Relaxed structures: PtSi on Si(001), with segregated In

The contact is strained to fit the semiconductor's face, in one or more orientations, and the learned potential PET-MAD chose the terminations. DFT then relaxed each cell, with the semiconductor's middle held.

A periodic cell with two interfaces (In2Pt32Si102), relaxed in r2SCAN:
136
Lattice="7.6929 0 0 0 7.6929 0 1.9403 -2.9086 41.5854" pbc="T T T"
Si 3.846 1.923 0.68
Si 7.693 1.923 0.68
Si 3.846 5.77 0.68
Si 7.693 5.77 0.68
Si 1.923 1.923 2.04
Si 5.77 1.923 2.04
Si 1.923 5.77 2.04
Si 5.77 5.77 2.04
Si 1.923 0 3.4
Si 5.77 0 3.4
Si 1.923 3.846 3.4
Si 5.77 3.846 3.4
Si 3.846 0 4.76
Si 7.693 0 4.76
Si 3.846 3.846 4.76
Si 7.693 3.846 4.76
Si 3.885 1.924 6.102
Si 7.655 1.925 6.104
Si 3.849 5.763 6.146
Si 7.687 5.762 6.145
Si 1.925 1.913 7.36
Si 5.769 1.929 7.533
Si 1.921 5.743 7.51
Si 5.768 5.752 7.539
Si 1.923 0.063 8.757
Si 1.919 3.737 8.795
Si 5.771 -0.003 8.898
Si 5.762 3.836 8.949
Si 3.789 0.062 10.194
Si 7.756 0.078 10.199
Si 7.752 3.75 10.245
Si 3.774 3.736 10.253
Si 0.695 5.775 11.294
Si 3.152 5.773 11.311
Si 3.756 1.876 11.767
Si 7.708 1.902 11.773
In 5.815 -0.68 12.763
Pt 5.723 1.88 13.285
Pt 1.886 1.722 13.355
Si 1.986 -0.634 13.627
Pt 3.817 5.479 13.588
Pt 7.852 5.508 13.595
Si 5.844 4.137 14
Si 1.912 3.967 14.26
Si 3.949 1.957 15.016
Si 7.675 1.962 14.983
Si 4.029 -1.075 15.706
Si 7.833 -1.058 15.732
Pt 2.187 0.445 15.93
Pt 5.994 0.437 15.934
Pt 7.483 4.21 15.931
Pt 3.645 4.205 15.973
Pt 4.061 2 17.542
Pt 7.924 2.019 17.519
Pt 5.531 5.834 17.541
Pt 1.667 5.859 17.55
Si 2.054 3.504 17.671
Si 5.897 3.483 17.652
Si 1.849 0.427 18.37
Si 5.694 0.415 18.36
Si 3.742 6.065 19.088
Si 7.575 6.073 19.088
Si 3.996 2.986 19.802
Si 7.844 2.989 19.796
Pt 3.582 0.632 19.977
Pt 7.432 0.64 19.968
Pt 2.153 4.449 20.017
Pt 5.999 4.449 20.011
Pt 4.079 6.045 21.549
Pt 7.919 6.043 21.547
Pt 1.659 2.16 21.592
Pt 5.512 2.169 21.584
Si 2.07 -0.19 21.768
Si 5.923 -0.185 21.762
Si 1.805 4.42 22.477
Si 5.669 4.428 22.473
Si 3.777 2.374 23.19
Si 7.621 2.385 23.208
Si 3.978 -0.704 23.899
Si 7.823 -0.683 23.913
Pt 2.155 0.787 24.039
Pt 5.99 0.802 24.022
Pt 3.594 4.635 24.013
Pt 7.456 4.661 24.023
Pt 1.724 -1.4 25.633
Pt 5.573 -1.396 25.593
Pt 4.112 2.358 25.63
Pt 7.922 2.366 25.632
Si 2.069 3.867 25.839
Si 5.956 3.882 25.861
Si 1.917 0.846 26.585
Si 5.882 0.853 26.551
Si 3.856 -1.152 27.322
Si 7.784 -1.321 27.585
Si 3.927 3.449 27.929
Pt 2.099 5.003 27.973
Pt 5.756 5.027 27.977
Pt 3.826 1.098 28.214
Pt 7.663 0.941 28.285
In 7.754 3.5 28.811
Si 1.957 0.938 29.802
Si 5.695 0.966 29.808
Si 2.638 4.768 30.278
Si 5.097 4.774 30.262
Si 2.001 -0.903 31.336
Si 5.716 -0.887 31.33
Si 2.005 2.772 31.374
Si 5.728 2.788 31.379
Si 7.704 -0.982 32.634
Si 7.712 2.856 32.678
Si 3.86 -0.882 32.787
Si 3.864 2.791 32.82
Si 7.71 0.928 34.049
Si 7.709 4.794 34.042
Si 3.862 4.805 34.071
Si 3.865 0.945 34.222
Si 1.935 4.79 35.437
Si 5.789 4.789 35.437
Si 1.903 0.936 35.48
Si 5.826 0.936 35.481
Si 1.94 -0.985 36.826
Si 5.787 -0.985 36.826
Si 1.94 2.861 36.826
Si 5.787 2.861 36.826
Si 3.863 -0.985 38.186
Si 7.71 -0.985 38.186
Si 3.863 2.861 38.186
Si 7.71 2.861 38.186
Si 3.863 0.938 39.545
Si 7.71 0.938 39.545
Si 3.863 4.784 39.545
Si 7.71 4.784 39.545
Si 1.94 0.938 40.905
Si 5.787 0.938 40.905
Si 1.94 4.784 40.905
Si 5.787 4.784 40.905

A periodic cell with two interfaces (In2Pt23Si96), relaxed in r2SCAN:
121
Lattice="3.8464 3.8464 0 -7.6929 7.6929 0 0.7822 -1.4326 37.7366" pbc="T T T"
Si 0 1.923 0.68
Si -3.846 5.77 0.68
Si 0 5.77 0.68
Si -3.846 9.616 0.68
Si -1.923 1.923 2.04
Si 1.923 1.923 2.04
Si -5.77 5.77 2.04
Si -1.923 5.77 2.04
Si -1.923 3.846 3.4
Si 1.923 3.846 3.4
Si -5.77 7.693 3.4
Si -1.923 7.693 3.4
Si 0 0 4.76
Si -3.846 3.846 4.76
Si 0 3.846 4.76
Si -3.846 7.693 4.76
Si 0.049 1.918 6.093
Si -3.868 5.76 6.139
Si -0.06 5.791 6.119
Si -3.809 9.61 6.14
Si -1.915 1.993 7.342
Si 1.965 1.853 7.486
Si -1.982 5.788 7.54
Si -5.754 5.746 7.568
Si 1.922 3.91 8.598
Si -1.935 3.815 8.831
Si -5.702 7.653 8.975
Si -2.009 7.679 8.986
Si -0.107 0.108 10.017
Si 0.109 3.903 10.025
Si -0.017 7.439 10.185
Si -3.849 7.791 10.551
Si 0.208 2.006 11.289
Si -4.21 9.913 11.528
Si 0.072 5.588 11.643
In -3.463 5.27 12.012
Si -1.585 2.228 12.731
Si -6.416 7.104 12.888
Pt 1.688 1.845 13.206
Pt -3.967 7.448 13.384
Pt -1.213 4.665 13.47
Pt 3.176 4.233 14.157
Pt 0.491 6.807 14.19
Pt -1.797 9.108 14.217
Si 0.823 4.039 14.6
Si -1.908 6.726 14.626
Si -4.181 9.392 14.771
Si 0.744 1.506 15.654
Si -1.914 4.075 15.729
Si -4.444 6.623 15.68
Pt 1.865 5.449 16.434
Pt -7.041 6.774 16.538
Pt -0.618 7.929 16.538
Pt 0.099 3.398 17.046
Pt -2.538 6.024 17.052
Pt -4.984 8.526 17.072
Si 2.519 3.486 17.767
Si 0 5.985 17.806
Si -2.57 8.569 17.783
Si -1.116 2.293 18.753
Si -3.718 4.769 18.791
Si -6.311 7.398 18.852
Pt 1.409 2.138 19.411
Pt -1.203 4.8 19.464
Pt -3.766 7.25 19.457
Pt -0.694 0.352 20.014
Pt -3.02 2.802 20.111
Pt -1.897 9.196 20.081
Si 0.835 4.282 20.894
Si -1.825 6.685 20.889
Si -4.426 9.181 20.857
Si -4.594 6.451 21.833
Si -1.987 4.113 21.94
In 0.631 1.578 22.116
Pt -4.307 4.015 22.414
Pt -3.363 10.517 22.401
Pt 0.061 3.929 23.115
Pt -2.607 6.258 23.362
Pt -4.787 8.242 23.375
Si 2.426 4.108 23.727
Si -2.375 8.683 23.696
Si -0.37 6.031 24.121
Si -0.936 2.398 24.74
Si -5.282 6.535 25.032
Si 2.662 2.224 25.081
Si -3.128 6.232 25.87
Si 0.913 6.282 26.056
Si 0.735 2.322 26.343
Si -3.212 10.196 26.463
Si -3.032 4.381 27.382
Si -3.025 8.087 27.446
Si 0.803 4.368 27.498
Si 0.731 0.523 27.802
Si -1.147 4.37 28.828
Si -1.102 8.168 28.811
Si -4.916 8.145 28.925
Si 2.618 4.364 29.014
Si -4.97 6.216 30.246
Si -1.123 6.272 30.219
Si 2.711 2.39 30.286
Si -1.17 2.475 30.273
Si 0.77 2.408 31.618
Si -3.047 6.255 31.602
Si 0.766 6.273 31.625
Si -3.048 10.107 31.619
Si 0.782 0.491 32.977
Si -3.064 4.337 32.977
Si 0.782 4.337 32.977
Si -3.064 8.183 32.977
Si -1.141 4.337 34.337
Si 2.705 4.337 34.337
Si -4.987 8.183 34.337
Si -1.141 8.184 34.337
Si -1.141 2.414 35.697
Si 2.705 2.414 35.697
Si -4.987 6.26 35.697
Si -1.141 6.26 35.697
Si 0.782 2.414 37.057
Si -3.064 6.26 37.057
Si 0.782 6.26 37.057
Si -3.064 10.107 37.057

A periodic cell with two interfaces (In2Pt40Si136), relaxed in r2SCAN:
178
Lattice="7.6929 0 0 0 11.5393 0 -1.1661 -3.1379 36.7204" pbc="T T T"
Si 0 1.923 0.68
Si 3.846 1.923 0.68
Si 0 5.77 0.68
Si 3.846 5.77 0.68
Si 0 9.616 0.68
Si 3.846 9.616 0.68
Si 1.923 1.923 2.04
Si 5.77 1.923 2.04
Si 1.923 5.77 2.04
Si 5.77 5.77 2.04
Si 1.923 9.616 2.04
Si 5.77 9.616 2.04
Si 1.923 0 3.4
Si 5.77 0 3.4
Si 1.923 3.846 3.4
Si 5.77 3.846 3.4
Si 1.923 7.693 3.4
Si 5.77 7.693 3.4
Si 0 0 4.76
Si 3.846 0 4.76
Si 0 3.846 4.76
Si 3.846 3.846 4.76
Si 0 7.693 4.76
Si 3.846 7.693 4.76
Si 0.028 1.909 6.051
Si 3.853 1.916 6.056
Si -0.046 5.779 6.13
Si 3.788 5.773 6.16
Si 0.048 9.622 6.191
Si 3.886 9.618 6.177
Si 5.793 1.869 7.337
Si 1.938 1.915 7.381
Si 1.831 5.816 7.546
Si 5.725 5.819 7.508
Si 1.993 9.626 7.606
Si 5.817 9.598 7.586
Si 5.669 3.775 8.654
Si 1.732 3.801 8.784
Si 2.064 0.115 8.89
Si 5.859 0.076 8.905
Si 1.872 7.691 9.016
Si 5.729 7.666 9.011
Si 3.702 3.278 9.905
Si -0.277 3.044 10.023
Si 0.157 0.651 10.135
Si 3.948 0.921 10.171
Si 3.776 7.624 10.444
Si -0.049 7.767 10.462
In 4.735 10.011 11.137
Si 0.8 10.023 11.446
Si 0.823 4.33 11.675
Si 4.599 4.338 11.757
Pt 6.506 3.083 12.434
Pt 2.618 8.793 12.426
Pt 0.603 0.74 12.525
Pt 2.624 3.052 12.487
Pt 0.701 6.525 12.46
Pt 4.527 6.586 12.512
Pt 6.677 8.764 12.504
Pt 4.453 0.809 12.55
Si 6.422 -0.467 13.318
Si 2.601 -0.448 13.297
Si 2.673 5.342 13.381
Si 6.514 5.373 13.355
Si 0.999 2.447 14.23
Si 4.857 2.49 14.237
Si 0.989 8.261 14.234
Si 4.842 8.275 14.244
Pt 3.052 3.751 15.245
Pt 6.909 3.752 15.192
Pt 3.017 9.543 15.179
Pt 6.853 9.524 15.22
Pt 1.094 0.219 15.309
Pt 4.938 0.236 15.304
Pt 1.121 5.991 15.28
Pt 4.971 5.988 15.286
Si 2.921 1.485 16.195
Si 6.789 1.481 16.177
Si 6.797 7.237 16.19
Si 2.944 7.265 16.165
Si 4.598 -1.413 17.043
Si 0.757 -1.418 17.058
Si 0.768 4.345 17.057
Si 4.613 4.343 17.065
Pt 2.593 8.865 17.946
Pt 6.433 8.863 17.936
Pt 2.574 3.09 18.002
Pt 6.418 3.078 17.975
Pt 4.506 6.618 18.022
Pt 0.686 0.863 18.072
Pt 4.532 0.863 18.057
Pt 0.676 6.622 18.072
Si 2.688 -0.38 18.98
Si 6.537 -0.378 18.979
Si 6.561 5.326 18.977
Si 2.696 5.359 18.996
Si 4.845 8.221 19.828
Si 1.024 2.447 19.917
Si 4.908 2.464 19.886
Si 1.016 8.233 19.872
Pt 6.817 9.467 20.63
Pt 3.046 3.686 20.724
Pt 4.941 5.904 20.734
Pt 3.005 9.483 20.651
Pt 1.042 0.16 20.846
Pt 4.9 0.193 20.832
Pt 6.888 3.712 20.807
Pt 1.092 5.94 20.845
Si 2.976 7.201 21.695
Si 6.746 7.166 21.692
Si 2.895 1.422 21.783
Si 6.754 1.452 21.836
Si 4.678 -1.329 22.749
Si 4.678 4.334 22.711
Si 0.706 -1.363 22.791
Si 0.762 4.345 22.795
Pt 6.49 8.81 23.315
Pt 2.711 8.918 23.361
Pt 2.712 3.189 23.477
Pt 4.583 6.559 23.527
Pt 0.719 6.62 23.628
Pt 0.729 0.861 23.661
Pt 4.503 0.863 23.699
Pt 6.539 3.144 23.729
Si 2.637 -0.354 24.518
Si 2.701 5.419 24.48
Si 6.49 5.429 24.554
Si 6.503 0.655 25.064
Si -0.427 8.333 25.475
Si 1.97 8.325 25.527
In 2.685 2.671 26.07
Si 6.528 2.664 26.242
Si 6.581 -1.176 26.526
Si 2.686 6.382 26.611
Si 6.55 6.445 26.646
Si 2.627 -1.239 26.681
Si 0.672 2.678 27.709
Si 4.698 2.686 27.704
Si 4.644 -1.224 27.869
Si 4.608 6.472 27.932
Si 0.711 -1.123 27.99
Si 0.777 6.381 27.973
Si 4.634 0.771 29.147
Si 0.725 0.835 29.233
Si 4.614 4.51 29.213
Si 0.762 8.395 29.24
Si 0.756 4.462 29.263
Si 4.609 8.412 29.26
Si 2.696 0.741 30.551
Si 6.507 0.728 30.592
Si 2.696 4.53 30.594
Si 6.52 4.54 30.604
Si 2.678 8.406 30.606
Si 6.537 8.399 30.607
Si 2.68 -1.215 31.961
Si 6.527 -1.215 31.961
Si 2.68 2.632 31.961
Si 6.527 2.632 31.961
Si 2.68 6.478 31.961
Si 6.527 6.478 31.961
Si 0.757 -1.215 33.321
Si 4.604 -1.215 33.321
Si 0.757 2.632 33.321
Si 4.604 2.632 33.321
Si 0.757 6.478 33.321
Si 4.604 6.478 33.321
Si 0.757 0.708 34.681
Si 4.604 0.708 34.681
Si 0.757 4.555 34.681
Si 4.604 4.555 34.681
Si 0.757 8.401 34.681
Si 4.604 8.401 34.681
Si 2.68 0.708 36.04
Si 6.527 0.708 36.04
Si 2.68 4.555 36.04
Si 6.527 4.555 36.04
Si 2.68 8.401 36.04
Si 6.527 8.401 36.04
